Relaxed crystal structures

KNaBi2Ti4O12 (Amm2), relaxed in r2SCAN:
{"group": "Amm2", "cell": {"a": 7.621, "b": 7.616, "c": 8.843}, "sites": [["K", "2a", 0, 0, 0], ["Na", "2b", 0.5, 0, 0.4554], ["Bi", "2a", 0, 0, 0.4312], ["Bi", "2b", 0.5, 0, 0.9404], ["Ti", "8f", 0.2521, 0.2535, 0.2341], ["O", "4c", 0.2426, 0, 0.2788], ["O", "4c", 0.2594, 0, 0.7964], ["O", "4d", 0, 0.2417, 0.2836], ["O", "4e", 0.5, 0.2427, 0.7925], ["O", "8f", 0.2553, 0.2356, 0.5388]]}

KAlTiO4 (P63), relaxed in r2SCAN:
{"group": "P6_3", "cell": {"a": 5.357, "c": 9.225}, "sites": [["K", "2a", 0, 0, 0.25], ["Al", "2b", "1/3", "2/3", 0.0684], ["Ti", "2b", "1/3", "2/3", 0.4528], ["O", "6c", 0.6288, 0.9938, 0.0121], ["O", "2b", "1/3", "2/3", 0.2579]]}

RbAlTiO4 (P63), relaxed in r2SCAN:
{"group": "P6_3", "cell": {"a": 5.458, "c": 9.273}, "sites": [["Rb", "2a", 0, 0, 0.25], ["Al", "2b", "1/3", "2/3", 0.0651], ["Ti", "2b", "1/3", "2/3", 0.4486], ["O", "6c", 0.6134, 0.994, 0.008], ["O", "2b", "1/3", "2/3", 0.2542]]}

Rb2AlTi2BO8 (P3), relaxed in r2SCAN:
{"group": "P3", "cell": {"a": 5.33, "c": 8.966}, "sites": [["Rb", "1a", 0, 0, 0.26], ["Rb", "1a", 0, 0, 0.7395], ["Al", "1b", "1/3", "2/3", 0.0718], ["O", "1b", "1/3", "2/3", 0.2676], ["Ti", "1b", "1/3", "2/3", 0.4693], ["B", "1c", "2/3", "1/3", 0.5817], ["O", "1c", "2/3", "1/3", 0.7459], ["Ti", "1c", "2/3", "1/3", 0.9466], ["O", "3d", 0.6268, 0.9942, 0.0113], ["O", "3d", 0.468, 0.0359, 0.5291]]}

CsTiBO4 (P63mc), relaxed in r2SCAN:
{"group": "P6_3mc", "cell": {"a": 5.381, "c": 8.629}, "sites": [["Cs", "2a", 0, 0, 0], ["Ti", "2b", "1/3", "2/3", 0.2178], ["B", "2b", "1/3", "2/3", 0.8376], ["O", "2b", "1/3", "2/3", 0.0092], ["O", "6c", 0.4829, 0.5171, 0.7833]]}

BaBeTiO4 (P63), relaxed in r2SCAN:
{"group": "P6_3", "cell": {"a": 5.131, "c": 8.863}, "sites": [["Ba", "2a", 0, 0, 0.24], ["Be", "2b", "1/3", "2/3", 0.0642], ["Ti", "2b", "1/3", "2/3", 0.4538], ["O", "6c", 0.6322, 0.979, 0.0116], ["O", "2b", "1/3", "2/3", 0.2502]]}

SrTiTeO6 (P312), relaxed in r2SCAN:
{"group": "P312", "cell": {"a": 5.198, "c": 5.355}, "sites": [["Sr", "1a", 0, 0, 0], ["Ti", "1d", "1/3", "2/3", 0.5], ["Te", "1f", "2/3", "1/3", 0.5], ["O", "6l", 0.3852, 0.006, 0.2981]]}
